Relaxed structures: FrGaS2

Films of FrGaS2 were cut with (001) or (100) faces. Each has the bulk's composition, and bare surfaces. Indices refer to the conventional cell of the ordered crystal (C2/c). The in-plane lattice was held at the bulk's, and all atoms relaxed.

The (100) surface of FrGaS2 (C2/c), 10.3 Å film, relaxed in HSE06 (VASP):
24
Lattice="5.9497 0 0 0 12.6165 0 0 0 22.3392" pbc="T T F"
S 4.396 1.285 6.561
S 1.421 11.331 6.561
Ga 2.887 0.035 7.687
Ga 5.862 12.582 7.687
Fr 0.105 4.115 7.787
Fr 3.08 8.501 7.787
S 1.382 1.185 8.999
S 4.357 11.431 8.999
S 2.964 5.125 9.898
S 5.939 7.492 9.898
Fr 4.415 1.732 11.17
Ga 1.44 6.266 11.17
Ga 4.415 6.351 11.17
Fr 1.44 10.884 11.17
S 5.866 5.125 12.442
S 2.891 7.492 12.442
S 1.498 1.185 13.34
S 4.473 11.431 13.34
Fr 2.775 4.115 14.552
Fr 5.749 8.501 14.552
Ga 5.942 0.035 14.653
Ga 2.968 12.582 14.653
S 4.433 1.285 15.779
S 1.458 11.331 15.779

The (100) surface of FrGaS2 (C2/c), 10.3 Å film, relaxed in PBEsol (VASP):
24
Lattice="5.9068 0 0 0 12.2734 0 0 0 22.3392" pbc="T T F"
S 4.361 1.29 6.649
S 1.408 10.984 6.649
Ga 2.866 0.033 7.779
Ga 5.819 12.241 7.779
Fr 0.073 4.058 7.891
Fr 3.027 8.215 7.891
S 1.374 1.196 9.094
S 4.327 11.077 9.094
S 2.945 4.94 9.898
S 5.898 7.334 9.898
Fr 4.383 1.679 11.17
Ga 1.43 6.092 11.17
Ga 4.383 6.181 11.17
Fr 1.43 10.594 11.17
S 5.821 4.94 12.442
S 2.868 7.334 12.442
S 1.485 1.196 13.245
S 4.439 11.077 13.245
Fr 2.786 4.058 14.449
Fr 5.739 8.215 14.449
Ga 5.9 0.033 14.56
Ga 2.947 12.241 14.56
S 4.405 1.29 15.691
S 1.451 10.984 15.691

The (100) surface of FrGaS2 (C2/c), 10.3 Å film, relaxed in r2SCAN (VASP):
24
Lattice="5.944 0 0 0 12.5928 0 0 0 22.3392" pbc="T T F"
S 4.387 1.29 6.614
S 1.415 11.303 6.614
Ga 2.886 0.028 7.739
Ga 5.858 12.565 7.739
Fr 0.082 4.142 7.841
Fr 3.054 8.451 7.841
S 1.387 1.2 9.043
S 4.359 11.393 9.043
S 2.959 5.102 9.904
S 5.931 7.491 9.904
Fr 4.411 1.742 11.17
Ga 1.439 6.259 11.17
Ga 4.411 6.334 11.17
Fr 1.439 10.851 11.17
S 5.862 5.102 12.435
S 2.89 7.491 12.435
S 1.491 1.2 13.296
S 4.463 11.393 13.296
Fr 2.796 4.142 14.498
Fr 5.768 8.451 14.498
Ga 5.935 0.028 14.6
Ga 2.963 12.565 14.6
S 4.434 1.29 15.726
S 1.462 11.303 15.726
